Relaxed crystal structures

PrTaO4 (P21/c), relaxed in HSE06:
{"group": "P2_1/c", "cell": {"a": 7.655, "b": 5.523, "c": 7.75, "beta": 100.45}, "sites": [["Pr", "4e", 0.1533, 0.2224, 0.3996], ["Ta", "4e", 0.3344, 0.733, 0.1947], ["O", "4e", 0.1186, 0.5169, 0.1702], ["O", "4e", 0.17, 0.5094, 0.6319], ["O", "4e", 0.3323, 0.6557, 0.9453], ["O", "4e", 0.4438, 0.0884, 0.7944]]}

AlTaO4 (C2/m), relaxed in HSE06:
{"group": "C2/m", "cell": {"a": 12.126, "b": 3.781, "c": 6.44, "beta": 107.64}, "sites": [["Al", "4i", 0.2008, 0, 0.3205], ["Ta", "4i", 0.1059, 0, 0.7329], ["O", "4i", 0.0574, 0, 0.3651], ["O", "4i", 0.1411, 0, 0.0254], ["O", "4i", 0.2617, 0, 0.6418], ["O", "4i", 0.3584, 0, 0.2969]]}

K3Ta3O6(BO3)2 (P-62m), relaxed in HSE06:
{"group": "P-62m", "cell": {"a": 8.798, "c": 3.902}, "sites": [["K", "3f", 0.4047, 0, 0], ["Ta", "3g", 0.7538, 0, 0.5], ["B", "2d", "1/3", "2/3", 0.5], ["O", "3f", 0.736, 0, 0], ["O", "3g", 0.1796, 0, 0.5], ["O", "6k", 0.1885, 0.6854, 0.5]]}
